Relaxed surfaces of Nb5W3 (R3m)

Miller indices refer to the conventional cell with roughly a = 4.6 Å, c = 22.5 Å. A slab's termination, or an adsorbate's site, needn't be the most stable one. Unless it was free, the lattice is the bulk crystal's, which may come from another functional.

A (11-20) slab (20 Nb and 12 W atoms), relaxed in r2SCAN:
32
Lattice="7.9249 0 0 2.6416 7.5239 0 0 0 21.6432" pbc="T T F"
Nb 0.01 0.009 7.403
Nb 5.263 0.881 7.383
Nb 2.622 1.88 7.414
Nb 5.317 3.781 7.4
Nb 2.636 4.74 7.384
W 7.938 2.869 7.537
W 7.908 5.623 7.552
W 5.294 6.554 7.555
W 3.964 2.849 9.618
W 3.959 5.641 9.65
W 9.246 6.558 9.647
Nb 3.957 0.007 9.682
Nb 1.315 0.921 9.673
Nb 6.6 1.877 9.655
Nb 1.331 3.759 9.683
Nb 6.605 4.717 9.7
Nb 2.642 4.717 11.943
Nb 7.919 0.007 11.961
Nb 5.278 0.921 11.97
Nb 2.638 1.877 11.988
W 7.927 2.849 12.025
Nb 5.294 3.759 11.96
W 7.921 5.641 11.993
W 5.284 6.558 11.996
W 3.976 2.869 14.106
W 3.945 5.623 14.091
W 9.256 6.554 14.088
Nb 3.972 0.009 14.24
Nb 6.585 1.88 14.229
Nb 1.355 3.781 14.243
Nb 1.301 0.881 14.26
Nb 6.598 4.74 14.26

A (11-20) slab with N added as an adsorbate (1 N, 20 Nb and 12 W atoms), relaxed in r2SCAN with the first 16 atoms held:
33
Lattice="7.9249 0 0 2.6416 7.5239 0 0 0 21.6432" pbc="T T F"
Nb 5.263 0.881 6.133
Nb 2.636 4.74 6.134
Nb 0.01 0.009 6.153
Nb 2.622 1.88 6.164
Nb 5.317 3.781 6.15
W 7.938 2.869 6.287
W 7.908 5.623 6.302
W 5.294 6.554 6.305
Nb 3.957 0.007 8.432
Nb 1.315 0.921 8.423
Nb 6.6 1.877 8.405
W 3.964 2.849 8.368
Nb 1.331 3.759 8.433
W 3.959 5.641 8.4
W 9.246 6.558 8.397
Nb 6.605 4.717 8.45
Nb 0.012 0.011 10.725
Nb 5.287 0.912 10.706
Nb 5.299 3.754 10.716
Nb 2.648 4.717 10.678
W 7.933 5.638 10.747
Nb 2.634 1.87 10.758
W 7.932 2.848 10.763
W 5.29 6.561 10.759
W 9.313 6.586 12.834
W 3.958 2.862 12.851
W 3.92 5.536 12.853
Nb 4.117 0.008 12.994
Nb 6.672 1.916 13.043
Nb 6.554 4.814 12.997
Nb 1.311 3.704 13.055
Nb 1.427 0.721 13.18
N 8.365 2.23 14.072

A (11-20) slab with N added as an adsorbate (1 N, 20 Nb and 12 W atoms), relaxed in r2SCAN with the first 16 atoms held:
33
Lattice="7.9249 0 0 2.6416 7.5239 0 0 0 21.6432" pbc="T T F"
Nb 5.263 0.881 6.133
Nb 2.636 4.74 6.134
Nb 0.01 0.009 6.153
Nb 2.622 1.88 6.164
Nb 5.317 3.781 6.15
W 7.938 2.869 6.287
W 7.908 5.623 6.302
W 5.294 6.554 6.305
Nb 3.957 0.007 8.432
Nb 1.315 0.921 8.423
Nb 6.6 1.877 8.405
W 3.964 2.849 8.368
Nb 1.331 3.759 8.433
W 3.959 5.641 8.4
W 9.246 6.558 8.397
Nb 6.605 4.717 8.45
Nb 5.27 0.932 10.722
Nb 5.335 3.792 10.662
Nb 2.65 4.7 10.701
Nb 10.514 7.496 10.676
Nb 2.63 1.871 10.784
W 7.929 2.84 10.771
W 7.915 5.638 10.768
W 5.272 6.566 10.75
W 4.202 3.013 12.896
W 3.943 5.609 12.859
W 9.192 6.499 12.886
Nb 3.933 0.072 12.972
Nb 6.578 1.896 13.007
Nb 1.37 3.704 12.978
Nb 1.035 0.721 13.054
Nb 6.637 4.785 13.075
N 2.649 1.886 13.229

A (11-20) slab with O added as an adsorbate (20 Nb, 1 O and 12 W atoms), relaxed in r2SCAN with the first 16 atoms held:
33
Lattice="7.9249 0 0 2.6416 7.5239 0 0 0 21.6432" pbc="T T F"
Nb 5.263 0.881 6.133
Nb 2.636 4.74 6.134
Nb 0.01 0.009 6.153
Nb 2.622 1.88 6.164
Nb 5.317 3.781 6.15
W 7.938 2.869 6.287
W 7.908 5.623 6.302
W 5.294 6.554 6.305
Nb 3.957 0.007 8.432
Nb 1.315 0.921 8.423
Nb 6.6 1.877 8.405
W 3.964 2.849 8.368
Nb 1.331 3.759 8.433
W 3.959 5.641 8.4
W 9.246 6.558 8.397
Nb 6.605 4.717 8.45
Nb 7.919 0.01 10.718
Nb 5.273 0.921 10.707
Nb 2.641 1.885 10.744
Nb 5.293 3.763 10.714
Nb 2.645 4.727 10.682
W 7.919 5.65 10.745
W 5.291 6.558 10.746
W 7.924 2.861 10.783
W 3.999 2.883 12.85
W 3.913 5.622 12.847
W 9.25 6.546 12.834
Nb 4.011 0.071 12.995
Nb 1.366 0.802 12.997
Nb 6.621 1.94 13.035
Nb 9.211 3.783 13.043
Nb 6.541 4.827 13.06
O 7.592 3.308 14.168

A (11-20) slab with O added as an adsorbate (20 Nb, 1 O and 12 W atoms), relaxed in r2SCAN with the first 16 atoms held:
33
Lattice="7.9249 0 0 2.6416 7.5239 0 0 0 21.6432" pbc="T T F"
Nb 5.263 0.881 6.133
Nb 2.636 4.74 6.134
Nb 0.01 0.009 6.153
Nb 2.622 1.88 6.164
Nb 5.317 3.781 6.15
W 7.938 2.869 6.287
W 7.908 5.623 6.302
W 5.294 6.554 6.305
Nb 3.957 0.007 8.432
Nb 1.315 0.921 8.423
Nb 6.6 1.877 8.405
W 3.964 2.849 8.368
Nb 1.331 3.759 8.433
W 3.959 5.641 8.4
W 9.246 6.558 8.397
Nb 6.605 4.717 8.45
Nb 0.005 0.002 10.716
Nb 5.28 0.914 10.707
Nb 2.645 1.877 10.745
Nb 5.299 3.754 10.719
Nb 2.65 4.722 10.679
W 7.931 5.64 10.749
W 5.288 6.564 10.748
W 7.935 2.846 10.78
W 9.29 6.572 12.838
W 3.967 2.871 12.851
W 3.925 5.581 12.853
Nb 4.057 0.018 12.994
Nb 6.663 1.894 13.026
Nb 1.328 3.711 13.043
Nb 6.552 4.817 12.998
Nb 1.398 0.766 13.081
O 8.309 2.311 14.149
